Mn3Cr7FeSi5 (R3m)

This crystal was modelled from Mn3Fe8Si5 (Pm-3m; itself a constructed crystal) by replacing 87.5% of the Fe by Cr in an ordered pattern.

We optimised the atoms and lattice with plane-wave PBEsol, keeping the symmetry. For comparison we relaxed it with the machine-learned potential MACE-MPA-0.

Computing times, on virtual CPUs of a shared AMD EPYC server
Method | k-points | One run
PBEsol | 6×6×6 | 2.9 min on 1 CPU
MACE-MPA-0 | n/a | under 1 s on 1 CPU
One run is the wall time to compute the 16-atom cell from scratch, at fixed geometry with those k-points, plus any analysis of its bands, orbitals and charges, which differs between methods.

The formation energy's elemental references include antiferromagnetic fcc Mn. The spins were started parallel, and another order may lie lower.

{"space_group": "R3m (No. 160, hexagonal axes)", "abc_angstrom": [7.998, 7.998, 9.797], "angles": [90, 90, 120], "sites": [["Si", "3a", 0, 0, 0.0118], ["Si", "3a", 0, 0, 0.4975], ["Si", "9b", 0.3181, 0.1591, 0.1668], ["Mn", "9b", 0.1716, 0.3432, 0.331], ["Cr", "9b", 0.1683, 0.3366, 0.0808], ["Cr", "9b", 0.5036, 0.0071, 0.2492], ["Fe", "3a", 0, 0, 0.2517], ["Cr", "3a", 0, 0, 0.7556]]}

Property | Method and value
Formation energy (eV/atom) | MACE-MPA-0 gives −0.217
Volume per atom (Å³) | MACE-MPA-0 gives 11.26
Bulk modulus (GPa) | MACE-MPA-0 gives 156

The hybrid HSE06 in a DFT program has no result, as its electronic state failed the program's own checks.

At 0 K, PBEsol finds it unstable, with imaginary vibration at the zone centre (down to 106i cm⁻¹).